Relaxed crystal structures

Al2GeO5 (Pnnm), relaxed in r2SCAN:
{"group": "Pnnm", "cell": {"a": 7.933, "b": 8.049, "c": 5.664}, "sites": [["Al", "4e", 0, 0, 0.2431], ["Al", "4g", 0.1287, 0.3621, 0], ["Ge", "4g", 0.2461, 0.7531, 0], ["O", "4g", 0.0717, 0.1387, 0], ["O", "4g", 0.0973, 0.5969, 0], ["O", "4g", 0.4328, 0.6359, 0], ["O", "8h", 0.2281, 0.8775, 0.2511]]}

In2SnO5 (Pnnm), relaxed in r2SCAN:
{"group": "Pnnm", "cell": {"a": 8.725, "b": 9.141, "c": 6.571}, "sites": [["In", "4e", 0, 0, 0.2523], ["In", "4g", 0.1335, 0.3619, 0], ["Sn", "4g", 0.2332, 0.7604, 0], ["O", "4g", 0.0418, 0.1462, 0], ["O", "4g", 0.1019, 0.5919, 0], ["O", "4g", 0.4263, 0.6412, 0], ["O", "8h", 0.2257, 0.8816, 0.2458]]}
